Relaxed surfaces of Al2Si2O7 (C2/c)

Miller indices refer to the conventional cell with roughly a = 6.9 Å, b = 7.7 Å, c = 9.4 Å, beta = 111.5°. A slab's termination, or an adsorbate's site, needn't be the most stable one. Unless it was free, the lattice is the bulk crystal's, which may come from another functional.

A (11-1) slab (12 Al, 42 O and 12 Si atoms), relaxed in r2SCAN:
66
Lattice="5.1565 0 0 2.3216 9.1173 0 0 0 27.8491" pbc="T T F"
O 4.347 2.092 7.115
O 5.703 6.798 7.099
O 3.48 9.111 7.236
O 2.243 4.523 7.316
Al 3.65 3.573 7.782
Al 4.896 8.192 7.849
Si 5.206 0.965 7.921
Si 6.289 5.543 7.945
O 4.975 4.618 8.519
O 3.982 0.094 8.793
O 0.93 1.798 9.001
O 1.836 6.208 9.269
O 4.29 7.494 9.288
O 3.283 3.062 9.511
Si 1.877 2.428 10.123
Si 3.085 6.827 10.055
Al 4.57 4.096 10.385
Al 6.164 9.112 10.745
O 1.032 3.582 10.815
O 3.728 5.599 10.938
O 2.344 1.124 11.025
O 2.521 8.057 10.996
O 4.896 1.13 11.807
O 5.15 8.071 11.903
Al 1.264 0.01 12.055
O 3.818 3.505 12.087
O 1.506 5.902 12.425
Al 3.029 5.076 12.609
Si 4.514 2.278 12.939
Si 5.609 6.931 13.013
O 4.254 6.13 13.504
O 0.756 2.827 13.554
O 3.372 8.888 13.771
O 3.578 1.677 14.078
O 2.697 4.434 14.346
O 6.195 7.737 14.295
Si 1.342 3.633 14.836
Si 2.437 8.286 14.91
Al 3.922 5.488 15.24
O 5.445 4.662 15.424
Al 3.365 1.437 15.794
O 3.133 7.06 15.762
O 1.801 2.494 15.946
O 4.89 0.317 16.042
O 2.286 0.324 16.824
O 4.43 2.507 16.853
O 3.223 4.966 16.911
O 5.919 6.983 17.034
Al 0.787 1.452 17.105
Al 2.381 6.468 17.464
Si 5.074 8.137 17.726
Si 3.866 3.738 17.795
O 3.668 7.502 18.338
O 2.661 3.07 18.561
O 5.115 4.356 18.58
O 6.021 8.766 18.849
O 0.647 1.353 19.056
O 1.976 5.946 19.33
Si 4.579 0.483 19.929
Si 5.818 5.021 19.904
Al 2.055 2.373 20.001
Al 3.301 6.992 20.067
O 4.708 6.042 20.533
O 3.471 1.454 20.613
O 2.604 8.472 20.734
O 1.248 3.766 20.75
